Relaxed structures: amorphous SiO2/HfO2 with an oxide layer of 75% V and 25% Ga

Each slab has the added oxide between SiO2 below and HfO2 above. Learned potentials melted, quenched and relaxed it. DFT then relaxed only its middle, for up to 12 steps.

A slab (Ga2Hf24O114Si24V6), relaxed in r2SCAN:
170
Lattice="10.5 0 0 0 10.5 0 0 0 30" pbc="T T F"
O 3.533 9.895 5.324
O 1.272 0.677 5.412
O 3.287 2.171 5.379
O 3.229 7.18 5.673
O 9.991 2.781 5.766
Si 2.821 0.724 5.926
O 2.45 4.68 5.89
O 9.232 0.253 6.115
O 5.011 3.895 6.067
Si 0.002 1.269 6.173
O 7.404 2.807 6.223
Si 3.462 3.5 6.286
Si 3.416 8.642 6.354
Si 2.376 6.126 6.584
Si 8.826 3.444 6.694
O 0.836 6.633 6.746
O 8.62 5.064 6.793
Si 6.089 3.212 7.071
O 1.993 8.897 7.15
O 7.237 9.408 7.241
O 4.726 8.61 7.287
Si 8.752 9.887 7.415
O 3.221 0.674 7.533
O 6.768 6.92 7.487
O 9.786 8.64 7.588
O 0.48 1.343 7.733
Si 0.744 7.982 7.677
O 5.498 1.942 7.893
O 3.233 3.182 7.886
Si 7.53 5.58 7.909
Si 6.188 8.374 7.905
O 6.457 4.384 8.122
O 3.021 6.167 8.099
O 9.069 2.975 8.236
Si 3.953 1.817 8.434
O 8.807 0.345 8.734
Si 9.789 1.639 8.793
O 1.185 7.618 9.22
O 8.207 5.854 9.359
Si 2.58 6.824 9.528
O 6.131 8.689 9.481
O 3.835 1.405 9.97
O 3.815 7.707 10.086
O 10.271 1.8 10.296
Si 5.293 7.947 10.648
O 2.291 5.761 10.699
Si 7.728 6.387 10.794
O 6.11 6.567 10.941
O 8.378 7.867 11.026
O 4.226 3.901 11.093
O 1.613 3.366 11.297
Ga 4.421 2.142 11.511
Si 2.789 4.478 11.499
Si 0.621 2.148 11.586
O 5.962 1.111 11.861
O 1.577 0.9 12.025
O 8.312 5.431 11.959
O 5.34 8.905 11.991
O 2.538 8.861 12.149
O 10.331 9.252 12.111
Si 8.907 8.552 12.376
V 1.39 9.783 12.688
O 10.082 2.477 12.794
V 6.187 10.225 12.775
O 7.865 9.713 12.867
O 2.819 4.691 13.138
O 3.774 2.138 13.338
Si 8.93 5.791 13.414
O 9.124 7.401 13.505
O 10.321 4.967 13.63
Si 2.911 3.342 14.031
Si 10.419 3.406 14.08
O 5.637 0.113 14.315
O 5.252 6.089 14.321
O 1.417 2.979 14.542
O 1.439 9.683 14.461
O 7.953 5.287 14.578
O 6.705 2.952 14.72
O 9.352 3.169 15.3
O 3.872 3.648 15.329
Hf 5.157 1.852 15.404
Si 7.835 3.887 15.368
V 4.337 5.518 15.477
O 9.824 0.494 15.72
O 3.112 6.619 15.889
V 0.425 9.784 15.887
O 10.151 8.26 16.386
O 3.678 0.887 16.509
O 7.551 7.389 16.724
O 7.586 4.215 16.94
O 5.121 5.52 17.036
O 6.009 1.99 17.108
O 1.236 0.013 17.16
Si 8.966 7.742 17.377
O 1.483 2.878 17.492
Hf 10.349 1.598 17.618
O 3.108 8.885 17.711
O 8.456 0.888 17.934
Hf 3.579 6.966 17.927
V 3.383 0.085 17.988
Hf 6.971 5.979 18.074
Hf 7.397 2.57 18.348
O 2.196 5.399 18.281
O 9.149 6.363 18.282
O 5.471 7.342 18.561
V 2.277 3.783 18.715
O 8.882 8.765 18.657
O 4.894 0.052 18.768
O 9.441 3.141 18.75
O 3.942 3.609 19.122
O 2.562 1.022 19.231
O 10.481 0.549 19.35
O 6.657 4.175 19.403
Hf 8.518 10.356 19.838
O 0.698 7.209 19.884
O 3.443 7.243 19.941
O 7.095 1.444 20.108
O 7.281 6.626 20.083
O 1.394 3.375 20.186
Hf 9.264 7.205 20.254
O 6.822 9.322 20.446
Ga 10.033 3.738 20.464
Hf 5.523 7.545 20.587
Hf 5.458 0.314 20.69
Hf 5.22 3.869 20.679
Hf 1.209 1.003 20.793
O 1.789 9.661 21.009
Hf 1.978 7.801 21.126
O 9.602 5.386 21.169
O 9.428 9.074 21.207
O 4.518 2.067 21.266
O 9.89 2.073 21.304
O 4.745 5.658 21.275
O 4.428 9.156 21.315
O 0.554 0.383 22.896
O 5.803 0.393 22.882
O 0.556 3.885 22.899
O 5.804 3.89 22.883
O 0.556 7.387 22.9
O 5.805 7.392 22.879
O 3.276 0.387 23.078
O 8.528 0.397 23.089
O 3.278 3.89 23.081
O 8.53 3.893 23.088
O 3.275 7.39 23.076
O 8.532 7.395 23.088
Hf 4.395 2.14 23.364
Hf 9.646 2.143 23.383
Hf 4.394 5.642 23.363
Hf 9.647 5.643 23.384
Hf 4.394 9.14 23.361
Hf 9.646 9.146 23.382
Hf 1.814 0.386 24.476
Hf 7.055 0.395 24.471
Hf 1.815 3.887 24.478
Hf 7.056 3.894 24.471
Hf 1.814 7.388 24.478
Hf 7.056 7.395 24.468
O 5.765 2.147 24.839
O 5.763 5.647 24.837
O 5.764 9.145 24.835
O 0.524 2.137 24.852
O 2.966 2.137 24.895
O 8.207 2.147 24.906
O 0.519 5.636 24.856
O 2.962 5.641 24.896
O 8.204 5.645 24.9
O 0.519 9.143 24.855
O 2.963 9.135 24.896
O 8.204 9.146 24.901

A slab (Ga2Hf24O114Si24V6), relaxed in r2SCAN:
170
Lattice="10.5 0 0 0 10.5 0 0 0 30" pbc="T T F"
O 6.418 1.572 5.497
O 6.151 4.342 5.523
O 4.098 6.416 5.498
O 1.29 6.825 5.542
O 9.166 7.465 5.642
O 8.534 3.008 5.67
O 7.341 9.453 5.804
O 0.769 2.7 6.069
Si 6.956 3.012 6.066
O 10.021 4.987 6.132
Si 5.498 5.743 6.13
O 6.619 6.899 6.074
O 4.811 10.078 6.062
Si 2.75 7.057 6.237
Si 6.309 0.128 6.256
Si 10.364 6.546 6.272
Si 7.791 7.989 6.357
O 2.642 0.963 6.527
Si 9.867 3.431 6.477
O 2.774 8.665 6.468
Si 3.431 10.082 6.891
Si 2.055 2.389 7.025
O 3.116 3.634 7.045
O 5.06 5.32 7.637
O 2.64 6.227 7.631
O 6.863 2.955 7.699
O 6.517 0.387 7.841
O 10.346 6.828 7.883
Si 3.524 4.917 7.99
O 8.091 8.083 7.964
O 9.66 3.035 8.052
O 3.594 10.123 8.497
O 1.585 2.335 8.583
Si 6.589 1.735 8.727
Si 9.029 7.041 8.803
O 8.13 5.674 8.977
Si 0.214 2.86 9.261
O 5.214 1.929 9.524
O 3.468 4.504 9.539
O 7.752 1.488 9.834
Si 3.489 9.644 10.037
O 0.232 4.274 10.092
O 10.356 1.702 10.315
O 6.065 4.418 10.267
O 9.376 7.56 10.282
O 4.351 8.272 10.282
Si 7.292 5.461 10.382
O 1.942 9.483 10.503
Si 4.512 4.448 10.778
O 6.568 6.858 10.918
O 3.977 0.326 11.055
Si 4.91 1.637 11.097
O 7.967 9.628 11.079
Si 7.714 0.719 11.267
O 8.407 4.803 11.371
Si 5.045 7.29 11.405
Si 10.01 4.556 11.532
O 4.282 3.052 11.612
O 4.294 5.845 11.585
Si 9.047 8.498 11.556
O 6.276 1.179 11.895
Si 10.33 1.713 11.937
Si 1.401 9.762 12.019
O 10.45 9.076 12.087
O 8.853 1.164 12.328
O 1.081 0.817 12.418
O 10.354 3.239 12.444
O 0.105 5.74 12.442
O 4.936 8.113 12.8
O 8.47 7.718 12.868
O 2.495 9.171 13.047
Si 4.007 9.152 13.661
O 4.649 0.092 13.877
V 10.459 5.452 14.226
O 7.177 9.692 14.159
O 5.678 2.75 14.546
V 8.275 8.481 14.466
O 9.105 4.591 14.843
O 1.276 4.765 14.751
Hf 6.186 0.922 14.854
O 10.314 7.125 14.937
O 3.832 8.566 15.203
O 9.489 9.556 15.206
O 4.202 5.579 15.404
O 8.27 1.686 15.623
O 7.712 7.444 15.632
Ga 4.767 3.815 15.656
O 0.515 1.239 15.787
V 9.532 0.561 16.138
O 2.898 0.372 16.288
O 3.256 3.089 16.371
O 1.337 8.932 16.512
Hf 8.389 3.729 16.58
V 0.268 7.562 16.58
V 3.086 9.298 16.609
O 5.943 0.414 16.698
O 6.346 4.287 16.744
V 4.287 6.391 16.904
O 5.639 7.395 17.061
Hf 1.759 2.211 17.157
O 0.826 6.134 17.152
O 10.385 3.261 17.306
O 3.014 7.341 17.387
O 9.491 8.02 17.639
O 9.406 0.206 17.767
O 8.82 5.357 17.789
Hf 7.484 7.208 17.781
O 7.678 2.737 18.208
O 4.294 5.23 18.235
O 3.967 9.49 18.22
Hf 5.76 0.052 18.613
O 4.882 2.134 18.69
Hf 0.215 4.763 18.704
O 7.292 9.008 18.665
O 2.124 1.034 18.775
Hf 5.925 3.909 18.788
O 1.978 3.611 18.94
O 6.697 5.998 19.183
O 0.933 9.031 19.529
Hf 9.437 9.193 19.515
O 1.298 6.067 19.727
Hf 3.282 2.19 19.905
Hf 3.14 5.706 19.93
Hf 2.81 9.259 19.945
O 6.858 0.823 20.023
Hf 8.278 2.097 20.018
O 9.593 4.099 20.3
Ga 8.107 5.502 20.273
O 9.12 7.304 20.292
O 4.107 0.327 20.448
O 7.053 3.804 20.421
O 3.843 7.532 20.355
O 9.557 0.509 20.46
O 4.242 3.999 20.456
O 3.001 2.195 22.097
O 8.251 2.195 22.1
O 3.001 5.697 22.097
O 8.251 5.696 22.099
O 3.002 9.195 22.096
O 8.251 9.194 22.099
O 0.278 2.192 22.299
O 5.53 2.195 22.295
O 0.279 5.692 22.297
O 5.53 5.694 22.294
O 0.279 9.193 22.296
O 5.529 9.195 22.293
Hf 4.418 0.446 22.581
Hf 9.668 0.441 22.584
Hf 4.418 3.945 22.58
Hf 9.667 3.942 22.585
Hf 4.417 7.444 22.579
Hf 9.667 7.442 22.584
Hf 1.754 2.192 23.684
Hf 7.003 2.193 23.684
Hf 1.754 5.691 23.684
Hf 7.004 5.693 23.684
Hf 1.756 9.191 23.683
Hf 7.003 9.194 23.683
O 0.609 0.441 24.109
O 3.051 0.444 24.053
O 5.858 0.445 24.106
O 8.3 0.443 24.057
O 0.609 3.942 24.112
O 3.05 3.944 24.052
O 5.858 3.945 24.108
O 8.299 3.945 24.058
O 0.611 7.442 24.109
O 3.051 7.445 24.055
O 5.859 7.445 24.106
O 8.3 7.444 24.059

A slab (Ga2Hf24O114Si24V6), relaxed in r2SCAN:
170
Lattice="10.5 0 0 0 10.5 0 0 0 30" pbc="T T F"
O 2.559 4.74 5.405
O 4.433 6.752 5.419
O 5.259 4.156 5.474
O 10.474 4.151 5.742
Si 4.066 5.213 5.853
O 2.59 8.597 5.851
O 5.133 9.379 5.915
O 5.955 1.586 5.959
O 10.284 9.016 6.13
O 7.864 3.404 6.152
Si 6.244 3.152 6.339
Si 4.122 8.143 6.258
Si 1.242 4.993 6.356
O 0.971 6.608 6.388
O 7.634 10.082 6.416
Si 6.064 0.06 6.573
Si 1.165 8.214 6.559
Si 9.262 3.897 6.817
Si 8.955 9.348 7.055
O 3.843 5.244 7.452
O 9.126 5.378 7.458
O 8.441 7.936 7.629
O 5.896 3.523 7.885
O 1.379 4.453 7.908
O 4.256 7.725 7.856
O 9.848 2.943 8.031
O 5.434 0.229 8.073
O 1.408 8.662 8.092
O 6.817 6.023 8.232
Si 8.358 6.497 8.309
O 9.446 10.3 8.269
Si 3.867 6.323 8.645
Si 6.134 4.733 8.946
Si 0.545 3.571 9.005
O 2.494 6.543 9.376
Si 5.996 0.239 9.61
O 1.535 2.46 9.563
Si 1.641 7.899 9.552
O 4.856 5.491 9.651
O 7.359 9.879 9.702
Si 8.924 10.298 9.847
O 8.721 6.513 9.85
O 7.072 4.191 10.142
O 6.511 1.684 10.156
O 0.014 4.58 10.156
O 9.288 1.318 10.345
O 2.51 8.943 10.378
O 0.482 7.268 10.492
O 4.797 10.229 10.545
Si 9.964 6.014 10.747
Si 1.942 2.311 11.108
Si 6.904 2.919 11.096
O 9.48 9.418 11.131
Si 3.355 9.999 11.208
O 2.494 0.842 11.278
O 3.108 3.334 11.527
Si 9.591 1.9 11.829
O 0.568 2.529 11.951
O 8.332 2.977 12.017
O 5.738 3.057 12.159
O 9.457 5.8 12.25
O 6.698 9.18 12.478
Si 4.25 3.338 12.675
O 3.489 9.541 12.75
Si 9.824 9.704 12.728
O 9.44 0.774 12.946
O 0.904 9.43 12.9
Ga 8.789 4.584 13.389
O 4.862 7.391 13.379
O 4.232 4.669 13.489
O 1.652 5.384 13.5
O 3.94 2.063 13.683
V 5.845 8.759 13.747
Si 2.243 9.362 13.806
O 9.13 9.011 14.001
O 10.16 3.732 14.279
Hf 3.51 6.286 14.33
O 7.342 4.625 14.427
O 2.437 8.012 14.611
O 5.338 10.278 14.566
O 2.224 0.181 14.815
V 0.966 4.735 14.843
O 6.978 8.042 14.971
V 3.029 1.703 15.091
O 1.961 2.931 15.239
O 10.346 6.012 15.413
Si 8.289 8.93 15.391
O 2.326 5.442 15.915
O 4.852 5.851 15.874
O 7.69 10.264 16.102
Hf 6.638 4.84 16.202
Hf 5.749 0.15 16.435
O 4.119 1.643 16.497
O 9.233 8.177 16.49
V 9.657 6.521 16.947
O 4.755 9.085 16.894
O 8.296 5.429 17.016
O 6.584 3.081 17.142
O 0.178 3.266 17.493
Hf 3.61 5.711 17.483
O 3.243 3.93 18.042
O 0.329 6.249 18.043
Ga 3.641 9.022 18.279
O 2.86 0.17 18.428
O 5.443 5.726 18.401
O 2.797 7.368 18.392
O 5.655 0.865 18.649
Hf 3.777 2.157 18.654
O 8.63 9.462 18.938
O 8.985 1.779 18.997
Hf 7.002 2.578 19.042
V 0.126 2.694 18.968
O 8.583 6.932 18.96
O 6.011 8.597 19.073
O 1.813 2.134 19.334
V 7.571 8.239 19.588
O 5.18 3.307 19.752
O 10.296 4.009 19.984
O 7.529 4.256 19.977
O 1.054 9.065 20.1
Hf 2.045 0.246 20.35
Hf 5.587 5.264 20.301
Hf 2.058 7.397 20.31
O 3.716 9.111 20.305
Hf 8.921 0.229 20.424
Hf 9.091 5.562 20.358
Hf 5.484 10.211 20.461
O 3.918 1.165 20.787
O 7.176 1.268 20.799
O 3.845 6.37 20.832
O 0.201 1.081 20.892
O 0.319 6.573 20.903
O 7.194 6.614 20.892
O 7.381 9.247 21.049
O 2.047 0.029 22.526
O 5.545 0.03 22.526
O 9.048 0.03 22.527
O 2.045 5.281 22.525
O 5.546 5.281 22.525
O 9.047 5.28 22.524
O 2.046 2.555 22.718
O 5.546 2.556 22.721
O 9.044 2.556 22.718
O 2.045 7.807 22.717
O 5.546 7.807 22.72
O 9.046 7.806 22.718
Hf 0.294 1.441 23.008
Hf 3.795 1.44 23.009
Hf 7.295 1.441 23.009
Hf 0.295 6.691 23.007
Hf 3.795 6.692 23.007
Hf 7.295 6.692 23.008
Hf 2.046 4.027 24.108
Hf 5.546 4.027 24.108
Hf 9.046 4.028 24.108
Hf 2.046 9.277 24.109
Hf 5.547 9.277 24.11
Hf 9.047 9.277 24.11
O 0.297 0.071 24.483
O 3.796 0.071 24.484
O 7.296 0.07 24.483
O 0.295 2.88 24.531
O 3.796 2.88 24.534
O 7.295 2.879 24.536
O 0.295 5.321 24.481
O 3.795 5.321 24.481
O 7.298 5.32 24.481
O 0.296 8.129 24.533
O 3.795 8.129 24.533
O 7.296 8.129 24.535

A slab (Ga2Hf24O114Si24V6), relaxed in r2SCAN:
170
Lattice="10.5 0 0 0 10.5 0 0 0 30" pbc="T T F"
O 8.712 0.802 5.423
O 0.924 1.578 5.537
O 3.571 0.845 5.59
O 3.072 6.178 5.579
O 9.361 3.34 5.665
O 2.744 3.464 5.678
O 6.132 10.405 5.821
O 8.337 8.736 5.864
Si 9.87 1.815 6.002
O 0.664 5.128 5.986
O 4.128 8.732 6.048
Si 2.43 1.911 6.107
O 8.807 6.131 6.074
Si 2.249 4.91 6.227
Si 7.721 10.218 6.166
Si 4.583 10.281 6.348
Si 9.651 4.77 6.408
Si 3.612 7.319 6.635
Si 8.448 7.494 6.904
O 4.711 6.505 7.513
O 9.931 1.533 7.606
O 7.008 7.413 7.598
O 2.352 7.602 7.644
O 2.51 1.845 7.734
O 7.852 10.403 7.779
O 2.392 4.998 7.852
O 4.439 0.126 7.951
O 9.295 4.494 7.981
O 9.434 7.773 8.182
O 7.606 2.42 8.275
O 6.715 4.896 8.363
Si 6.062 6.389 8.373
Si 8.604 1.15 8.46
Si 7.96 3.932 8.733
Si 2.115 6.365 8.683
Si 3.667 1.329 8.752
O 4.771 2.489 9.128
O 0.706 6.478 9.431
Si 10.006 7.533 9.677
O 3.23 6.366 9.836
O 5.936 6.95 9.881
O 3.069 0.519 10.037
O 8.88 0.854 10.016
O 8.29 3.921 10.306
O 0.091 8.845 10.464
Si 4.498 3.298 10.556
O 2.916 3.646 10.698
O 5.385 4.611 10.74
O 8.927 6.857 10.674
O 0.39 3.891 10.93
Si 5.669 6.117 11.24
O 2.63 8.447 11.161
Si 3.002 6.869 11.349
Si 3.067 10.009 11.303
Si 9.378 3.754 11.486
Si 8.624 0.881 11.629
Si 1.774 4.186 11.709
O 4.847 2.342 11.768
O 1.978 5.787 12.016
Si 0.34 9.393 11.994
O 1.65 0.062 12.084
O 7.133 0.589 12.089
O 4.426 6.724 12.083
O 9.205 2.308 12.172
O 6.91 6.211 12.23
Si 8.501 6.397 12.181
O 4.388 10.065 12.169
O 9.569 10.287 12.346
O 9.151 4.953 12.537
Hf 5.43 1.031 13.009
O 1.749 3.357 13.133
O 0.703 8.337 13.128
O 8.914 7.442 13.317
Ga 1.841 1.525 13.449
O 6.894 2.959 13.621
O 3.556 1.379 14.007
O 0.695 5.999 14.445
V 10.3 7.391 14.513
O 0.599 0.825 14.663
O 5.735 1.203 15.125
V 6.972 2.562 15.17
O 10.327 3.271 15.174
O 8.414 1.451 15.258
Si 9.976 1.766 15.48
Hf 1.415 4.399 15.53
O 5.117 3.566 15.556
O 3.201 5.511 15.666
O 0.57 8.5 15.678
O 5.939 6.222 15.807
O 9.094 6.891 15.757
V 3.89 1.595 15.937
O 2.579 2.723 16.032
O 7.649 3.884 16.138
O 3.109 0.051 16.198
V 4.72 5.065 16.204
Hf 1.222 10.114 16.469
Hf 7.723 5.804 16.579
O 10.425 1.199 16.98
O 0.705 4.862 17.244
O 4.682 1.699 17.423
O 4.813 4.955 17.961
O 1.074 9.74 18.399
O 7.562 6.04 18.482
O 4.401 7.392 18.811
O 6.582 3.083 19.001
O 3.982 10.011 19.007
O 6.376 10.05 19.026
Hf 10.352 1.163 19.132
O 9.605 3.084 19.053
Hf 0.123 4.959 19.117
O 9.909 6.822 19.101
O 9.198 9.978 19.074
Hf 5.311 1.338 19.384
Ga 0.027 8.522 19.522
V 5.149 8.692 19.525
V 5.327 4.357 19.551
O 4.235 3.148 19.737
O 1.806 5.328 19.933
O 1.497 1.225 20.125
Hf 8.094 6.536 20.398
O 6.716 8.133 20.409
Hf 8.05 3.099 20.502
Hf 3.01 6.708 20.512
O 1.673 8.327 20.469
Hf 7.851 10.028 20.548
Hf 2.664 10.233 20.546
O 6.882 1.353 20.727
O 6.856 4.814 20.695
O 4.447 5.348 20.828
O 9.331 1.292 20.928
O 9.381 4.89 20.895
O 4.2 0.997 21.011
O 9.264 8.361 21.009
O 4.204 8.502 21.03
O 2.946 3.103 22.627
O 8.2 3.121 22.627
O 2.951 6.592 22.633
O 8.204 6.621 22.625
O 2.945 10.116 22.636
O 8.198 10.11 22.635
O 0.223 3.114 22.829
O 5.475 3.112 22.815
O 0.231 6.615 22.826
O 5.476 6.609 22.816
O 0.224 10.112 22.841
O 5.47 10.113 22.831
Hf 4.354 1.364 23.117
Hf 9.611 1.364 23.119
Hf 4.355 4.859 23.111
Hf 9.611 4.867 23.112
Hf 4.362 8.358 23.114
Hf 9.611 8.362 23.124
Hf 1.695 3.11 24.216
Hf 6.939 3.116 24.207
Hf 1.694 6.606 24.218
Hf 6.944 6.612 24.207
Hf 1.696 10.11 24.224
Hf 6.942 10.114 24.215
O 0.544 1.365 24.649
O 2.985 1.363 24.593
O 5.792 1.369 24.64
O 8.231 1.37 24.581
O 2.984 4.85 24.587
O 0.541 4.865 24.645
O 5.79 4.863 24.636
O 8.231 4.871 24.578
O 2.986 8.354 24.581
O 5.795 8.36 24.639
O 8.234 8.363 24.591
O 0.546 8.357 24.655

A slab (Ga2Hf24O114Si24V6), relaxed in r2SCAN:
170
Lattice="10.5 0 0 0 10.5 0 0 0 30" pbc="T T F"
O 4.519 5.859 5.414
O 4.384 8.617 5.516
O 6.736 7.377 5.553
O 4.951 3.143 5.749
O 8.844 5.83 5.891
Si 5.155 7.275 5.937
O 5.227 0.574 5.951
O 8.979 3.137 6.09
O 2.621 10.382 6.203
O 0.638 4.596 6.348
Si 4.517 4.554 6.405
Si 4.161 9.939 6.422
Si 8.043 7.101 6.488
O 8.569 0.456 6.597
Si 9.541 4.578 6.607
O 9.036 8.365 6.55
O 1.422 2.11 6.658
Si 5.426 1.963 6.766
Si 8.461 1.982 7.112
O 3.075 4.313 7.099
Si 1.598 0.597 7.239
Si 1.624 3.633 7.212
O 6.899 2.22 7.331
Si 9.264 9.726 7.386
O 0.322 10.137 7.431
O 5.689 4.797 7.512
O 5.017 7.252 7.564
O 7.51 6.721 7.986
O 4.508 1.939 8.12
O 4.37 9.854 8.062
O 9.303 4.631 8.241
Si 6.006 6.187 8.284
O 9.339 2.092 8.493
O 2.257 0.732 8.717
O 1.1 3.578 8.765
Si 3.866 0.668 8.903
O 8.564 9.489 8.854
Si 10.008 3.449 9.126
O 5.766 6.174 9.872
O 4.226 0.743 10.444
Si 9.013 9.376 10.415
O 9.759 3.483 10.695
O 10.201 8.277 10.711
O 9.649 0.324 10.846
O 1.713 0.921 11.375
Si 5.392 6.483 11.414
O 7.795 8.96 11.387
O 4.596 7.896 11.586
O 2.173 8.373 11.639
Si 3.284 1.101 11.711
O 4.52 5.192 11.885
Si 0.27 0.579 11.993
O 3.497 2.665 12.067
Si 0.62 8.285 12.054
Si 9.494 3.167 12.249
O 1.929 4.805 12.345
O 6.719 6.746 12.315
O 7.958 2.731 12.51
Si 3.524 8.726 12.455
Si 3.431 4.207 12.573
O 3.638 10.342 12.698
O 10.351 1.908 12.824
Si 7.339 8.205 12.775
O 0.438 6.94 12.922
O 0.321 9.691 12.859
O 9.877 4.516 13.039
Si 0.717 5.396 13.237
O 5.653 1.576 13.283
O 6.255 9.159 13.514
O 8.533 8.025 13.846
V 6.94 2.259 13.869
O 3.39 8.207 14.021
O 3.689 4.188 14.157
O 6.508 3.724 14.616
O 1.084 5.25 14.83
Ga 6.507 9.865 15.143
O 7.534 1.027 15.184
V 4.965 4.423 15.364
V 3.402 9.278 15.423
O 2.057 10.428 15.513
Ga 8.592 7.821 15.643
O 4.766 10.232 15.595
O 5.17 5.957 15.74
O 1.335 2.501 15.817
O 8.209 5.96 15.79
O 9.588 3.345 16.084
V 0.913 4.247 16.227
O 10.078 8.348 16.493
O 7.179 8.801 16.499
O 4.492 3.524 16.678
V 1.653 1.087 16.756
O 3.272 8.402 16.809
Hf 8.608 1.661 16.867
V 8.612 4.772 16.872
O 10.346 0.659 17.103
O 7.37 3.38 17.107
O 2.236 4.508 17.179
O 10.324 5.188 17.304
O 3.027 1.626 17.541
Hf 10.476 9.015 18.248
O 7.887 0.387 18.251
O 1.768 10.208 18.373
O 8.099 5.364 18.459
Hf 3.536 3.463 18.577
O 4.992 10.076 18.605
O 5.116 7.585 18.729
Hf 6.737 8.943 18.705
O 5.163 4.785 18.77
O 1.482 7.688 18.766
O 5.259 2.305 18.87
O 1.222 2.667 18.869
O 8.996 2.704 18.891
O 8.644 8.114 18.87
Hf 3.376 8.781 18.913
Hf 6.795 3.663 19.131
Si 10.392 3.291 19.563
O 2.986 4.988 19.904
O 10.401 4.842 20.007
O 10.246 10.355 19.972
Hf 1.637 0.903 20.165
Hf 5.047 0.852 20.206
Hf 8.491 0.867 20.217
Hf 5.082 6.185 20.184
Hf 1.514 6.29 20.23
Hf 8.504 6.468 20.188
O 3.254 10.181 20.45
O 6.848 10.183 20.408
O 3.289 2.219 20.544
O 6.886 5.06 20.593
O 3.317 7.467 20.637
O 6.792 7.555 20.596
O 6.947 2.265 20.695
O 10.346 2.25 20.825
O 10.279 7.35 20.76
O 1.567 6.332 22.335
O 5.061 6.327 22.339
O 8.559 6.329 22.335
O 1.571 1.076 22.359
O 5.063 1.074 22.361
O 8.558 1.073 22.361
O 1.568 3.602 22.544
O 1.57 8.859 22.533
O 5.072 8.857 22.536
O 8.568 8.857 22.534
O 5.063 3.6 22.555
O 8.564 3.599 22.55
Hf 3.315 2.484 22.847
Hf 6.813 2.486 22.848
Hf 10.316 2.488 22.842
Hf 3.319 7.74 22.814
Hf 6.818 7.739 22.817
Hf 10.318 7.742 22.813
Hf 1.567 5.08 23.924
Hf 5.063 5.08 23.931
Hf 8.565 5.08 23.926
Hf 1.571 10.318 23.937
Hf 5.07 10.318 23.94
Hf 8.568 10.318 23.939
O 3.317 1.112 24.321
O 6.812 1.114 24.322
O 10.317 1.113 24.312
O 3.313 6.372 24.292
O 6.812 6.372 24.293
O 10.315 6.372 24.285
O 3.312 3.93 24.367
O 6.815 3.933 24.365
O 10.317 3.933 24.36
O 3.321 9.168 24.351
O 6.822 9.169 24.356
O 10.319 9.17 24.351
